Relaxed crystal structures

Lu2Hf2O7 (Fd-3m), relaxed in HSE06:
{"group": "Fd-3m", "origin": 2, "cell": {"a": 10.382}, "sites": [["Lu", "16d", 0.5, 0.5, 0.5], ["Hf", "16c", 0, 0, 0], ["O", "48f", 0.3404, 0.125, 0.125], ["O", "8b", 0.375, 0.375, 0.375]]}

Lu2Hf2O7 (C2/m), relaxed in HSE06:
{"group": "C2/m", "cell": {"a": 10.381, "b": 7.208, "c": 8.902, "beta": 125.42}, "sites": [["Hf", "2a", 0, 0, 0], ["Hf", "2b", 0, 0.5, 0], ["Hf", "4i", 0.2639, 0, 0.5328], ["Lu", "8j", 0.392, 0.2632, 0.251], ["O", "4i", 0.7486, 0, 0.2438], ["O", "4i", 0.5133, 0, 0.7769], ["O", "4i", 0.9526, 0, 0.7278], ["O", "8j", 0.6425, 0.2151, 0.5266], ["O", "8j", 0.8619, 0.2187, 0.9703]]}

Lu2Hf2O7 (P1), relaxed in HSE06:
{"group": "P1", "cell": {"a": 6.376, "b": 6.306, "c": 8.819, "alpha": 118, "beta": 117.98, "gamma": 71.12}, "sites": [["Hf", "1a", 0, 0, 0], ["Lu", "1a", 0.5413, 0.48, 0.0044], ["Hf", "1a", 0.275, 0.2613, 0.5347], ["Hf", "1a", 0.7237, 0.743, 0.4677], ["Lu", "1a", 0.6514, 0.1297, 0.2477], ["Lu", "1a", 0.1271, 0.6586, 0.2524], ["Lu", "1a", 0.3435, 0.8719, 0.7515], ["Hf", "1a", 0.8696, 0.3443, 0.7427], ["O", "1a", 0.7647, 0.7607, 0.2572], ["O", "1a", 0.2253, 0.2527, 0.7481], ["O", "1a", 0.5291, 0.505, 0.7628], ["O", "1a", 0.4795, 0.4943, 0.2314], ["O", "1a", 0.9493, 0.9673, 0.725], ["O", "1a", 0.0499, 0.0541, 0.2728], ["O", "1a", 0.8386, 0.4417, 0.537], ["O", "1a", 0.4206, 0.8713, 0.5298], ["O", "1a", 0.143, 0.5646, 0.4736], ["O", "1a", 0.5841, 0.1388, 0.4796], ["O", "1a", -0.0004, 0.6564, 0.943], ["O", "1a", 0.6428, 0.084, 0.971], ["O", "1a", 0.9308, 0.3525, 0.0202], ["O", "1a", 0.3484, 0.9237, 0.0311]]}

Lu2Hf2O7 (P1), relaxed in r2SCAN:
{"group": "P1", "cell": {"a": 6.362, "b": 6.3, "c": 8.804, "alpha": 118, "beta": 117.98, "gamma": 71.1}, "sites": [["Hf", "1a", 0, 0, 0], ["Lu", "1a", 0.5405, 0.4802, 0.0037], ["Hf", "1a", 0.2726, 0.2628, 0.5344], ["Hf", "1a", 0.7237, 0.7422, 0.4668], ["Lu", "1a", 0.651, 0.1294, 0.2467], ["Lu", "1a", 0.1269, 0.6591, 0.2519], ["Lu", "1a", 0.343, 0.8721, 0.7512], ["Hf", "1a", 0.8687, 0.3437, 0.7418], ["O", "1a", 0.7638, 0.7609, 0.2561], ["O", "1a", 0.226, 0.2534, 0.7493], ["O", "1a", 0.5285, 0.5066, 0.7627], ["O", "1a", 0.478, 0.493, 0.23], ["O", "1a", 0.949, 0.967, 0.7242], ["O", "1a", 0.0491, 0.0534, 0.2725], ["O", "1a", 0.8405, 0.4395, 0.5356], ["O", "1a", 0.421, 0.8699, 0.53], ["O", "1a", 0.1415, 0.5654, 0.4725], ["O", "1a", 0.5816, 0.1397, 0.478], ["O", "1a", 0.9988, 0.656, 0.9421], ["O", "1a", 0.6418, 0.0835, 0.9701], ["O", "1a", 0.9305, 0.3529, 0.0205], ["O", "1a", 0.349, 0.9218, 0.0306]]}

Lu2Hf2O7 (Ama2), relaxed in HSE06:
{"group": "Ama2", "cell": {"a": 7.264, "b": 10.28, "c": 7.42}, "sites": [["Lu", "4a", 0, 0, 0], ["Lu", "4b", 0.25, 0.2321, 0.2956], ["Hf", "4a", 0, 0, 0.5279], ["Hf", "4b", 0.25, 0.2372, 0.7558], ["O", "4b", 0.25, 0.0917, 0.5334], ["O", "4b", 0.25, 0.1363, 0.0162], ["O", "4b", 0.25, 0.3583, 0.5335], ["O", "8c", 0.0234, 0.3723, 0.2462], ["O", "8c", 0.049, 0.3683, 0.831]]}
